Relaxed structures: Cmcm MgTi2O5(110) on Pca21 ZrO2(100)

1 cell of MgTi2O5(110) on 2 of ZrO2(100), with [1-10] along [001]; the film is strained by +1.6% and −2.2% in the plane and +0.7% along its normal. The learned potential PET-MAD placed the film on the substrate, for up to three pairs of terminations. DFT then relaxed up to 6 Å on each side of the interface, with the rest of the substrate held and the rest of the film rigid, and the same atoms of each slab alone.

The interface (12 Mg, 116 O, 24 Ti and 28 Zr atoms), relaxed in r2SCAN+rVV10:
180
Lattice="0 5.0854 0 -10.1283 0 0 0 0 51.84" pbc="T T F"
O -10.102 3.837 6.588
O -5.038 3.837 6.588
O -7.619 1.144 6.77
O -2.555 1.144 6.77
Zr -8.912 2.555 7.538
Zr -3.848 2.555 7.538
Zr -6.298 5.036 7.694
Zr -1.234 5.036 7.694
O -7.389 3.485 8.393
O -2.325 3.485 8.393
O -10.031 1.267 8.649
O -4.967 1.267 8.649
O -10.017 3.8 9.186
O -4.953 3.8 9.186
O -7.363 0.863 9.515
O -2.299 0.863 9.515
Zr -6.277 2.543 10.134
Zr -1.213 2.543 10.134
Zr -8.939 5.065 10.422
Zr -3.875 5.065 10.422
O -7.923 3.311 11.017
O -2.859 3.311 11.017
O -5.242 1.264 11.436
O -0.178 1.264 11.436
O -5.248 3.803 11.757
O -0.184 3.803 11.757
O -7.954 0.709 12.228
O -2.889 0.709 12.228
Zr -8.949 2.551 12.764
Zr -3.885 2.551 12.764
Zr -6.244 0.008 13.089
Zr -1.179 0.008 13.089
O -7.239 3.252 13.625
O -2.175 3.252 13.625
O -9.934 1.272 14.152
O -4.869 1.272 14.152
O -9.934 3.814 14.337
O -4.869 3.814 14.337
O -7.239 0.709 14.864
O -2.175 0.709 14.864
Zr -6.244 2.551 15.4
Zr -1.179 2.551 15.4
Zr -8.949 0.008 15.724
Zr -3.885 0.008 15.724
O -7.954 3.252 16.261
O -2.889 3.252 16.261
O -5.259 1.272 16.788
O -0.195 1.272 16.788
O -5.259 3.814 16.973
O -0.195 3.814 16.973
O -7.954 0.709 17.5
O -2.889 0.709 17.5
Zr -8.949 2.551 18.036
Zr -3.885 2.551 18.036
Zr -6.244 0.008 18.36
Zr -1.179 0.008 18.36
O -7.239 3.252 18.896
O -2.175 3.252 18.896
O -9.985 1.301 19.36
O -4.883 1.264 19.358
O -9.926 3.848 19.688
O -4.881 3.796 19.7
O -7.318 0.816 20
O -2.135 0.682 20.221
Zr -6.278 2.449 20.715
Zr -1.183 2.569 20.698
Zr -8.996 0.154 20.969
Zr -3.77 4.926 21.029
O -2.823 3.165 21.668
O -7.704 3.759 21.664
O -5.033 1.16 21.881
O -0.015 1.52 21.937
O -7.629 1.335 22.396
O -5.167 3.653 22.408
O -0.114 4.029 22.473
O -2.777 0.578 23.162
Zr -6.489 4.968 23.214
Zr -8.897 2.673 23.352
Zr -3.923 2.326 23.45
Zr -1.183 4.792 24.081
O -2.243 3.071 24.308
O -7.602 3.85 24.31
O -9.46 0.987 24.393
O -5.452 1.127 24.401
O -0.03 3.308 25.439
O -4.426 3.065 25.558
O -1.131 0.574 26.094
Mg -2.455 2.068 26.08
Ti -9.261 1.496 26.211
O -7.511 2.062 26.163
Ti -5.654 1.528 26.256
O -3.798 0.726 26.56
O -6.071 4.956 26.901
Ti -4.31 4.19 27.127
O -8.951 5.058 27.142
Ti -0.514 4.146 27.159
O -2.368 3.459 27.412
Mg -7.502 3.712 27.387
O -9.617 2.574 27.797
O -5.558 2.613 27.824
O -4.296 4.395 29.086
O -0.593 4.439 29.084
O -7.546 3.502 29.403
Mg -2.448 3.357 29.47
Ti -9.375 2.789 29.73
Ti -5.647 2.787 29.72
O -3.84 2.028 30.04
O -1.074 2.043 30.057
O -6.115 1.179 30.344
O -8.92 1.182 30.355
Ti -4.288 0.406 30.663
Ti -0.629 0.423 30.668
Mg -7.513 4.96 30.885
O -2.457 4.745 30.957
O -9.432 3.889 31.287
O -5.635 3.912 31.277
O -4.356 0.605 32.602
O -0.558 0.623 32.592
O -7.534 4.848 32.924
Mg -2.475 4.636 32.996
Ti -9.39 4.093 33.209
Ti -5.695 4.102 33.207
O -3.866 3.309 33.492
O -1.069 3.34 33.535
O -8.92 2.481 33.856
O -6.124 2.515 33.898
Ti -4.295 1.721 34.183
Ti -0.601 1.723 34.182
Mg -7.513 1.184 34.394
O -2.457 0.969 34.466
O -9.432 0.114 34.796
O -5.635 0.136 34.786
O -4.356 1.915 36.111
O -0.558 1.933 36.101
O -7.534 1.072 36.433
Mg -2.475 0.861 36.505
Ti -9.39 0.318 36.718
Ti -5.695 0.327 36.716
O -3.866 4.619 37.001
O -1.069 4.65 37.044
O -8.92 3.791 37.365
O -6.124 3.825 37.407
Ti -4.295 3.031 37.692
Ti -0.601 3.033 37.691
Mg -7.513 2.494 37.903
O -2.457 2.279 37.975
O -9.432 1.424 38.305
O -5.635 1.446 38.295
O -4.356 3.225 39.62
O -0.558 3.243 39.61
O -7.534 2.382 39.942
Mg -2.475 2.171 40.014
Ti -9.39 1.628 40.226
Ti -5.695 1.637 40.225
O -3.871 0.844 40.48
O -1.071 0.852 40.488
O -8.93 0.025 40.879
O -6.139 0.023 40.872
Ti -4.327 4.328 41.136
Ti -0.617 4.324 41.142
Mg -7.534 3.778 41.436
O -2.462 3.576 41.464
O -9.461 2.75 41.82
O -5.615 2.748 41.819
O -4.301 4.606 43.061
O -0.635 4.609 43.066
Mg -2.469 3.431 43.507
O -7.534 3.708 43.461
Ti -9.396 2.992 43.843
Ti -5.671 2.989 43.842
O -3.888 2.186 44.057
O -1.05 2.191 44.069
Ti -4.289 0.466 44.591
Ti -0.646 0.469 44.595
O -8.93 1.431 44.576
O -6.134 1.433 44.587
Mg -7.53 0.054 44.857
O -2.47 5.037 45.015
O -9.503 4.218 45.26
O -5.562 4.217 45.254

The strained slab of Cmcm MgTi2O5(110) alone (12 Mg, 60 O and 24 Ti atoms), relaxed in r2SCAN+rVV10:
96
Lattice="0 5.0854 0 -10.1283 0 0 0 0 33.6" pbc="T T F"
O -4.446 2.924 6.989
O -0.49 2.921 6.987
O -7.529 2.107 7.239
Mg -2.467 1.999 7.385
O -3.869 0.621 7.644
O -1.066 0.621 7.652
Ti -9.35 1.582 7.654
Ti -5.714 1.583 7.656
O -8.951 4.947 8.193
O -6.111 4.952 8.203
Ti -0.604 4.149 8.396
Ti -4.328 4.151 8.395
Mg -7.531 3.701 8.747
O -2.467 3.431 8.78
O -9.358 2.528 9.18
O -5.702 2.533 9.184
O -4.375 4.394 10.422
O -0.553 4.386 10.419
Mg -2.463 3.353 10.803
O -7.534 3.553 10.788
Ti -9.379 2.803 11.115
Ti -5.675 2.81 11.115
O -1.071 2.015 11.343
O -3.86 2.023 11.354
O -8.928 1.196 11.752
O -6.128 1.209 11.76
Ti -4.299 0.406 11.998
Ti -0.629 0.404 11.994
Mg -7.52 4.97 12.242
O -2.464 4.755 12.314
O -9.439 3.9 12.644
O -5.642 3.922 12.634
O -0.565 0.633 13.949
O -4.363 0.615 13.959
O -7.541 4.858 14.28
Mg -2.482 4.646 14.353
Ti -9.397 4.104 14.565
Ti -5.702 4.112 14.564
O -3.873 3.319 14.849
O -1.076 3.35 14.892
O -8.927 2.491 15.213
O -6.131 2.526 15.255
Ti -4.302 1.731 15.539
Ti -0.608 1.733 15.539
O -2.464 0.98 15.823
Mg -7.52 1.194 15.751
O -5.642 0.147 16.143
O -9.439 0.124 16.153
O -4.363 1.925 17.468
O -0.565 1.943 17.458
O -7.541 1.083 17.789
Mg -2.482 0.871 17.862
Ti -9.397 0.328 18.074
Ti -5.702 0.337 18.073
O -3.873 4.629 18.358
O -1.076 4.66 18.401
O -8.927 3.801 18.721
O -6.131 3.836 18.764
Ti -4.302 3.041 19.048
Ti -0.608 3.043 19.048
O -2.464 2.29 19.332
Mg -7.52 2.504 19.259
O -9.439 1.434 19.662
O -5.642 1.457 19.652
O -4.363 3.235 20.977
O -0.565 3.253 20.967
O -7.541 2.393 21.298
Mg -2.482 2.181 21.371
Ti -9.397 1.639 21.583
Ti -5.702 1.647 21.581
O -3.878 0.854 21.837
O -1.077 0.862 21.845
O -8.937 0.036 22.235
O -6.145 0.034 22.229
Ti -4.334 4.338 22.493
Ti -0.624 4.335 22.498
O -2.469 3.586 22.821
Mg -7.541 3.789 22.793
O -9.468 2.76 23.177
O -5.621 2.758 23.175
O -4.307 4.616 24.418
O -0.642 4.62 24.422
O -7.541 3.718 24.818
Mg -2.475 3.442 24.864
Ti -9.403 3.002 25.2
Ti -5.678 2.999 25.198
O -3.895 2.196 25.414
O -1.057 2.201 25.426
Ti -4.295 0.477 25.948
O -8.937 1.441 25.932
O -6.141 1.444 25.943
Ti -0.653 0.479 25.952
Mg -7.537 0.064 26.214
O -2.477 5.048 26.372
O -9.51 4.229 26.616
O -5.569 4.228 26.611
